Relaxed surfaces of SrN4TiTaNa (P4/nmm)

Miller indices refer to the conventional cell with roughly a = 3.9 Å, c = 15.8 Å. A slab's termination, or an adsorbate's site, needn't be the most stable one. Unless it was free, the lattice is the bulk crystal's, which may come from another functional.

A (001) slab (8 N, 2 Na, 2 Sr, 2 Ta and 2 Ti atoms), relaxed in r2SCAN:
16
Lattice="3.8868 0 0 0 3.8868 0 0 0 29.2309" pbc="T T F"
Na 0.972 0.972 7.777
N 2.915 2.915 8.205
Ta 2.915 2.915 9.994
N 2.915 0.972 10.801
N 0.972 2.915 10.801
Ti 0.972 0.972 11.444
N 0.972 0.972 13.262
Sr 2.915 2.915 13.364
Sr 0.972 0.972 15.867
N 2.915 2.915 15.968
Ti 2.915 2.915 17.787
N 2.915 0.972 18.43
N 0.972 2.915 18.43
Ta 0.972 0.972 19.236
N 0.972 0.972 21.026
Na 2.915 2.915 21.454

A (100) slab (24 N, 6 Na, 6 Sr, 6 Ta and 6 Ti atoms), relaxed in r2SCAN:
48
Lattice="3.8868 0 0 0 15.7055 0 0 0 25.117" pbc="T T F"
N 2.915 3.917 7.607
N 2.915 12.134 7.73
Sr 0.972 1.24 7.822
Ta 0.972 4.71 7.813
Ti 0.972 12.763 7.77
N 0.972 14.525 8.012
N 0.972 6.447 8.13
Na 0.972 8.759 8.212
N 2.915 1.411 9.547
N 2.915 9.393 9.505
Ta 2.915 11.204 9.55
Ti 2.915 3.234 9.594
N 0.972 3.853 9.615
Na 2.915 6.921 9.708
N 0.972 12.015 9.65
Sr 2.915 14.488 9.661
N 2.915 3.834 11.541
Sr 0.972 1.252 11.594
Ta 0.972 4.627 11.624
N 2.915 11.918 11.597
Ti 0.972 12.559 11.599
N 0.972 6.416 11.691
Na 0.972 8.828 11.674
N 0.972 14.37 11.693
N 2.915 1.336 13.424
Na 2.915 6.878 13.443
N 2.915 9.29 13.426
Ti 2.915 3.146 13.518
N 0.972 3.787 13.52
Ta 2.915 11.079 13.493
Sr 2.915 14.454 13.523
N 0.972 11.872 13.576
Na 0.972 8.785 15.409
Sr 0.972 1.217 15.456
N 2.915 3.69 15.467
N 2.915 11.853 15.502
Ti 0.972 12.472 15.523
Ta 0.972 4.501 15.567
N 0.972 6.312 15.612
N 0.972 14.295 15.57
Na 2.915 6.946 16.905
N 2.915 9.259 16.987
N 2.915 1.18 17.105
Ti 2.915 2.942 17.347
Ta 2.915 10.996 17.304
Sr 2.915 14.465 17.295
N 0.972 3.571 17.387
N 0.972 11.789 17.51

A (102) slab (24 N, 6 Na, 6 Sr, 6 Ta and 6 Ti atoms), relaxed in r2SCAN:
48
Lattice="3.8868 0 0 0 17.5241 0 0 0 25.2188" pbc="T T F"
Sr 0.972 12.471 7.934
N 0.972 0.398 8.145
N 0.972 9.397 8.218
Na 0.972 3.772 8.493
Ta 2.915 0.939 8.591
Ti 2.915 9.782 8.585
N 0.972 14.638 9.072
N 0.972 6.025 9.18
N 2.915 11.547 9.215
N 2.915 2.597 9.331
Ti 0.972 16.364 9.544
Ta 0.972 7.726 9.683
N 2.915 8.504 10.01
N 2.915 17.023 9.957
Na 2.915 4.862 10.519
Sr 2.915 13.9 10.57
Sr 0.972 10.761 11.183
Na 0.972 2.221 11.385
N 0.972 16.163 11.687
N 0.972 7.696 11.777
Ta 2.915 16.896 12.034
Ti 2.915 8.229 12.083
N 0.972 4.461 12.42
N 0.972 13.085 12.4
N 2.915 0.994 12.799
N 2.915 9.894 12.819
Ti 0.972 14.75 13.136
Ta 0.972 6.082 13.185
N 2.915 15.283 13.442
N 2.915 6.816 13.532
Na 2.915 3.234 13.834
Sr 2.915 12.217 14.036
Sr 0.972 9.079 14.649
Na 0.972 0.593 14.699
N 0.972 14.475 15.209
N 0.972 5.956 15.262
Ta 2.915 15.252 15.536
Ti 2.915 6.615 15.675
N 0.972 2.858 15.888
N 0.972 11.432 16.004
N 2.915 16.954 16.039
N 2.915 8.34 16.147
Ta 0.972 4.516 16.628
Ti 0.972 13.196 16.634
Na 2.915 1.683 16.726
N 2.915 13.582 17
N 2.915 5.057 17.074
Sr 2.915 10.508 17.285

A (112) slab (32 N, 8 Na, 8 Sr, 8 Ta and 8 Ti atoms), relaxed in r2SCAN:
64
Lattice="5.4968 0 0 0 16.6397 0 0 0 25.3168" pbc="T T F"
Ta 0 2.883 7.88
Ti 2.748 11.29 7.907
N 2.748 13.068 8.312
Sr 0 13.098 8.502
N 0 4.542 8.556
N 1.352 1.88 8.759
N 4.144 1.88 8.759
Na 2.748 5.083 8.904
N 1.416 10.472 8.867
N 4.081 10.472 8.867
Sr 2.748 15.514 9.116
N 0 15.56 9.283
Na 0 6.795 9.416
N 2.748 7.4 9.35
Ti 0 0.664 9.787
Ta 2.748 9.118 9.887
Ta 2.748 2.093 10.263
Ti 0 10.485 10.286
N 2.748 3.758 10.941
N 0 12.196 10.93
Sr 2.748 12.271 10.982
Na 0 4.173 11.151
N 1.374 0.833 11.282
N 4.122 0.833 11.282
N 1.369 9.394 11.413
N 4.127 9.394 11.413
Na 2.748 6.041 11.817
Sr 0 14.648 11.781
N 2.748 14.74 11.764
N 0 6.507 11.902
Ti 2.748 16.454 12.367
Ta 0 8.213 12.462
Ta 0 1.164 12.855
Ti 2.748 9.562 12.95
N 0 2.87 13.415
Na 2.748 3.335 13.5
Sr 0 11.368 13.536
N 2.748 11.276 13.553
N 1.369 16.622 13.904
N 4.127 16.622 13.904
N 1.374 8.544 14.035
N 4.122 8.544 14.035
Na 0 5.203 14.165
Sr 2.748 13.745 14.335
N 2.748 5.619 14.375
N 0 13.82 14.387
Ti 0 15.531 15.031
Ta 2.748 7.284 15.054
Ta 2.748 0.258 15.43
Ti 0 8.712 15.53
Na 0 2.582 15.901
N 2.748 1.976 15.967
N 0 10.456 16.034
Sr 2.748 10.502 16.201
Na 2.748 4.294 16.413
N 1.416 15.544 16.45
N 4.081 15.544 16.45
N 1.352 7.497 16.557
N 4.144 7.497 16.557
N 0 4.834 16.761
Sr 0 12.918 16.815
N 2.748 12.948 17.005
Ta 0 6.494 17.437
Ti 2.748 14.726 17.41

A (111) slab (32 N, 8 Na, 8 Sr, 8 Ta and 8 Ti atoms), relaxed in r2SCAN with the first 24 atoms held:
64
Lattice="5.4968 0 0 2.7484 15.9442 0 0 0 26.229" pbc="T T F"
Na 2.748 7.474 11.226
N 5.497 7.972 11.313
Ta 5.497 9.733 11.621
N 1.374 2.335 11.722
N 4.123 2.335 11.722
Ti 2.748 11.161 11.871
N 2.748 12.953 12.185
Sr 5.497 13.053 12.203
Sr 2.748 15.519 12.634
N 5.497 15.619 12.651
Ti 2.748 1.467 12.965
N 4.123 10.293 13.115
N 6.871 10.293 13.115
Ta 5.497 2.895 13.215
N 5.497 4.656 13.523
Na 2.748 5.154 13.61
Na 5.497 7 13.933
N 2.748 7.498 14.02
Ta 2.748 9.259 14.329
N 1.374 1.861 14.429
N 4.123 1.861 14.429
Ti 5.497 10.687 14.579
N 5.497 12.48 14.892
Sr 2.748 12.58 14.91
Ta 5.559 3.711 7.993
N 3.836 11.43 7.974
N 5.65 5.459 8.354
Na 2.623 6.019 8.589
Na 5.335 7.75 8.841
N 2.969 8.338 8.765
N 1.392 2.843 9.041
Ta 2.828 10.127 9.025
N 4.18 2.964 9.063
Ti 5.253 11.736 9.166
Sr 2.683 13.597 9.442
N 5.372 13.478 9.623
Sr 2.704 0.072 9.904
N 5.464 0.115 10.051
Ti 5.495 1.913 10.274
N 6.812 10.778 10.25
Ta 2.759 3.383 10.504
N 4.099 10.701 10.468
N 2.737 5.138 10.878
Na 5.514 5.536 11.035
N 2.751 15.122 15.347
Sr 5.489 15.054 15.324
Ti 5.49 0.972 15.711
N 6.844 9.774 15.739
Ta 2.75 2.377 15.896
N 4.054 9.795 15.969
N 2.822 4.153 16.14
Na 5.361 4.719 16.096
Na 2.567 6.463 16.385
N 5.693 7.004 16.573
Ta 5.561 8.776 16.915
N 1.388 1.245 17.123
N 4.06 1.175 17.108
Ti 2.491 10.339 17.314
N 2.606 12.133 17.46
Sr 5.422 12.18 17.74
Sr 2.69 14.677 17.91
N 5.428 14.713 18.101
Ti 2.709 0.582 18.209
N 6.565 9.669 18.34

A (201) slab (48 N, 12 Na, 12 Sr, 12 Ta and 12 Ti atoms), relaxed in r2SCAN with the first 36 atoms held:
96
Lattice="3.8868 0 0 0 31.6506 0 0 0 27.2024" pbc="T T F"
N 2.915 21.59 11.495
Na 0.972 6.266 11.557
N 0.972 8.628 11.85
Na 2.915 23.952 11.788
Ta 0.972 10.403 12.069
N 2.915 11.206 12.169
N 0.972 27.031 12.169
Ti 2.915 27.667 12.247
Sr 0.972 13.748 12.483
N 2.915 29.473 12.471
Sr 2.915 0.407 12.791
N 0.972 16.333 12.803
Ti 0.972 18.139 13.026
N 0.972 2.949 13.105
N 2.915 18.775 13.105
Ta 2.915 3.752 13.204
N 2.915 5.527 13.424
Na 0.972 21.853 13.486
Na 2.915 7.888 13.716
N 0.972 24.215 13.778
Ta 0.972 25.99 13.998
N 0.972 10.967 14.097
N 2.915 26.792 14.097
Ti 2.915 11.603 14.176
N 2.915 13.409 14.399
Sr 0.972 29.335 14.412
N 0.972 0.269 14.732
Sr 2.915 15.993 14.719
Ti 0.972 2.075 14.955
N 2.915 2.711 15.034
N 0.972 18.536 15.034
Ta 2.915 19.338 15.133
Na 0.972 5.789 15.415
N 2.915 21.113 15.353
Na 2.915 23.475 15.645
N 0.972 8.151 15.707
N 2.915 11.631 8.219
Na 0.972 6.766 8.348
Ta 0.972 10.826 8.311
N 0.972 9.061 8.401
N 0.972 27.617 8.382
Ti 2.915 28.212 8.476
Sr 0.972 14.319 8.763
N 2.915 29.972 8.907
Sr 2.915 0.684 9.025
N 0.972 3.457 9.024
N 0.972 16.699 9.221
Ti 0.972 18.488 9.228
Ta 2.915 4.154 9.337
N 2.915 19.127 9.275
N 2.915 5.951 9.508
Na 2.915 8.438 9.982
Na 0.972 22.382 10.073
N 0.972 24.668 10.138
Ta 0.972 26.458 10.111
N 0.972 11.441 10.211
Ti 2.915 12.062 10.27
N 2.915 27.301 10.278
N 2.915 13.871 10.45
Sr 0.972 29.704 10.536
N 0.972 0.819 10.804
Sr 2.915 16.516 10.871
Ti 0.972 2.598 11.071
N 2.915 3.288 11.107
N 0.972 18.98 11.186
Ta 2.915 19.795 11.215
Ta 0.972 9.946 15.987
N 2.915 10.761 16.017
N 0.972 26.453 16.096
Ti 2.915 27.143 16.132
Sr 0.972 13.226 16.332
N 2.915 28.922 16.398
Sr 2.915 0.038 16.666
N 0.972 15.871 16.752
N 0.972 2.44 16.924
Ti 0.972 17.68 16.932
N 2.915 18.301 16.991
Ta 2.915 3.283 17.092
N 2.915 5.073 17.064
Na 2.915 7.359 17.129
Na 0.972 21.303 17.22
N 0.972 23.791 17.695
N 0.972 10.614 17.928
Ta 0.972 25.588 17.866
Ti 2.915 11.254 17.975
N 2.915 13.042 17.981
N 2.915 26.285 18.178
Sr 0.972 29.057 18.178
N 0.972 31.42 18.295
Sr 2.915 15.423 18.439
Ti 0.972 1.53 18.726
N 2.915 2.124 18.82
N 2.915 20.68 18.801
Ta 2.915 18.915 18.891
Na 2.915 22.975 18.854
N 0.972 18.11 18.983

A (203) slab (48 N, 12 Na, 12 Sr, 12 Ta and 12 Ti atoms), relaxed in r2SCAN with the first 44 atoms held:
96
Lattice="3.8868 0 0 0 33.5055 0 0 0 27.1638" pbc="T T F"
N 0.972 8.782 11.344
N 0.972 14.301 11.32
N 2.915 25.534 11.344
Sr 2.915 30.959 11.285
Na 0.972 3.44 11.434
Ti 2.915 9.382 11.567
Ti 0.972 16.007 11.953
Na 2.915 21.95 12.086
N 2.915 11.088 12.2
N 2.915 16.608 12.176
Sr 0.972 27.936 12.235
N 0.972 33.361 12.176
N 0.972 5.671 12.262
Ta 2.915 0.613 12.458
Ta 0.972 7.347 12.884
N 2.915 2.29 13.08
Sr 2.915 13.53 13.106
N 0.972 30.378 13.142
N 2.915 8.105 13.166
N 0.972 24.858 13.166
Na 0.972 19.516 13.256
Ti 2.915 25.459 13.389
Ti 0.972 32.084 13.775
Na 2.915 4.521 13.908
N 0.972 15.932 13.998
N 2.915 27.165 14.022
N 2.915 32.684 13.998
Sr 0.972 10.507 14.057
N 0.972 21.747 14.084
Ta 2.915 16.69 14.279
Ta 0.972 23.424 14.706
N 2.915 18.366 14.902
Sr 2.915 29.606 14.928
N 0.972 7.429 14.988
N 0.972 12.949 14.964
N 2.915 24.182 14.988
Na 0.972 2.087 15.078
Ti 2.915 8.03 15.211
Ti 0.972 14.654 15.597
Na 2.915 20.597 15.73
N 2.915 9.736 15.844
N 2.915 15.255 15.82
N 0.972 32.008 15.82
Sr 0.972 26.584 15.879
N 0.972 10.187 7.788
Ti 2.915 10.747 8.018
Na 0.972 4.623 8.374
N 0.972 1.188 8.47
Ta 2.915 1.787 8.845
N 0.972 6.914 8.834
N 2.915 12.359 8.843
Sr 0.972 29.287 8.827
Ta 0.972 8.671 9.208
N 2.915 3.517 9.384
Sr 2.915 14.611 9.533
N 0.972 26.222 9.465
N 2.915 9.447 9.561
N 0.972 31.54 9.728
Ti 2.915 26.653 9.78
Ti 0.972 33.317 10.026
Na 2.915 5.977 10.206
N 0.972 17.295 10.182
Na 0.972 20.72 10.183
N 2.915 28.471 10.21
N 2.915 0.511 10.369
Sr 0.972 11.728 10.38
Ta 2.915 17.897 10.648
N 0.972 22.984 10.703
Ta 0.972 24.722 11.078
N 2.915 19.621 11.177
N 0.972 4.415 15.987
Ta 2.915 32.821 16.086
N 2.915 1.053 16.461
Ta 0.972 6.139 16.515
Sr 2.915 12.309 16.784
N 0.972 23.526 16.795
Na 2.915 3.317 16.981
N 2.915 6.742 16.981
Na 0.972 18.06 16.957
N 0.972 29.071 16.954
Ti 2.915 24.225 17.138
N 2.915 26.002 17.435
Ti 0.972 30.889 17.384
Sr 0.972 9.426 17.63
N 0.972 14.59 17.603
N 2.915 31.32 17.698
N 0.972 20.519 17.779
Ta 2.915 15.366 17.956
N 0.972 11.678 18.321
N 2.915 17.123 18.329
Ta 0.972 22.249 18.319
Sr 2.915 28.255 18.337
N 2.915 22.849 18.694
Na 2.915 19.414 18.79
Ti 0.972 13.29 19.146
N 2.915 13.85 19.376

A (213) slab (56 N, 14 Na, 14 Sr, 14 Ta and 14 Ti atoms), relaxed in r2SCAN with the first 47 atoms held:
112
Lattice="8.6912 0 0 -1.7382 16.5486 0 0 0 27.6374" pbc="T T F"
Ta 4.78 8.084 11.587
Na 7.388 10.534 11.689
N 8.257 1.866 11.82
N 2.173 4.707 11.792
N 0.435 7.316 11.842
N -0.435 15.805 11.77
Na 1.304 12.587 11.923
Ta 3.911 15.038 12.025
Ti 8.257 0.139 12.393
Sr 2.173 2.236 12.613
Sr 4.78 4.885 12.649
N 3.911 13.341 12.589
N 2.173 16.079 12.595
N 3.042 7.59 12.667
N 1.304 10.329 12.673
Ti 7.388 6.982 12.868
Ta 1.304 8.632 13.237
Na 3.911 11.082 13.339
N 7.388 5.255 13.442
N 4.78 16.353 13.42
N 4.78 2.413 13.47
N 5.649 7.864 13.491
Na 6.518 13.135 13.573
Ta 0.435 15.586 13.675
Ti 4.78 0.686 14.043
N 0.435 0.078 14.245
N 0.435 13.888 14.238
Sr 7.388 2.784 14.262
Sr 1.304 5.433 14.299
N -0.435 8.138 14.316
N 6.518 10.877 14.323
Ti 3.911 7.53 14.518
Ta 6.518 9.179 14.886
Na 0.435 11.63 14.988
N 3.042 0.352 15.07
N 1.304 2.961 15.119
N 3.911 5.803 15.092
N 2.173 8.412 15.141
Na 3.042 13.683 15.222
Ta 5.649 16.133 15.325
Ti 1.304 1.234 15.693
N 5.649 0.626 15.895
Sr 3.911 3.331 15.912
Sr 6.518 5.98 15.948
N 5.649 14.436 15.888
N 4.78 8.686 15.966
N 3.042 11.424 15.972
Sr 6.67 3.196 7.884
Ti 0.302 5.455 8.039
N 0.402 3.669 8.41
N 7.308 6.147 8.459
N 6.249 14.685 8.586
N 6.763 0.983 8.745
Ta 2.046 14.038 8.839
Na -0.3 11.524 9.099
Sr 0.528 1.136 9.222
Ti 4.887 15.753 9.168
N 0.434 14.892 9.326
N 1.21 6.304 9.381
Sr 2.939 3.914 9.496
N 1.996 12.383 9.493
Ti 5.689 5.954 9.647
N -0.169 9.265 9.551
N 5.599 4.15 10.016
Ta -0.383 7.544 9.964
N 3.078 15.149 10.059
N 3.98 6.654 10.227
Ta -1.397 14.459 10.244
N 2.959 1.372 10.291
Na 2.187 10.07 10.325
Na 4.829 12.123 10.548
Ti 1.252 16.177 10.748
N 7.253 12.744 10.831
Sr 5.626 1.712 10.938
Sr -0.408 4.336 11.046
N 6.55 7.031 11.003
N 5.629 15.59 10.987
N 4.68 9.808 11.111
Ti 2.229 6.441 11.172
Ti 0.469 8.034 16.188
Na 5.521 12.051 16.491
N 0.518 6.28 16.621
Ta 3.027 9.73 16.595
Na -0.551 14.146 16.6
N 8.249 0.863 16.677
N 6.52 3.588 16.754
N 7.385 9.016 16.751
Ta 3.972 0.149 16.958
N 2.346 14.986 17.448
Ti 6.572 1.9 17.454
Sr 0.475 3.908 17.516
N 1.305 9.225 17.631
N -0.304 11.934 17.587
N 2.13 1.19 17.696
Sr 2.996 6.574 17.654
Ti 5.685 8.518 17.83
Na 2.119 12.64 17.882
Ta -0.408 10.183 18.068
N 5.503 6.771 18.197
Na 4.731 14.635 18.249
N 4.752 1.649 18.319
N 4.07 9.596 18.42
Ta 0.27 0.66 18.515
N 3.094 4.014 18.459
Ti 3.157 2.278 18.909
N 7.732 2.132 18.991
Sr 5.666 4.438 19.042
N 6.89 15.521 19.036
N 4.957 12.34 19.057
Na 7.155 13.225 19.249
N 6.703 9.871 19.323
Ta 4.991 10.668 19.69
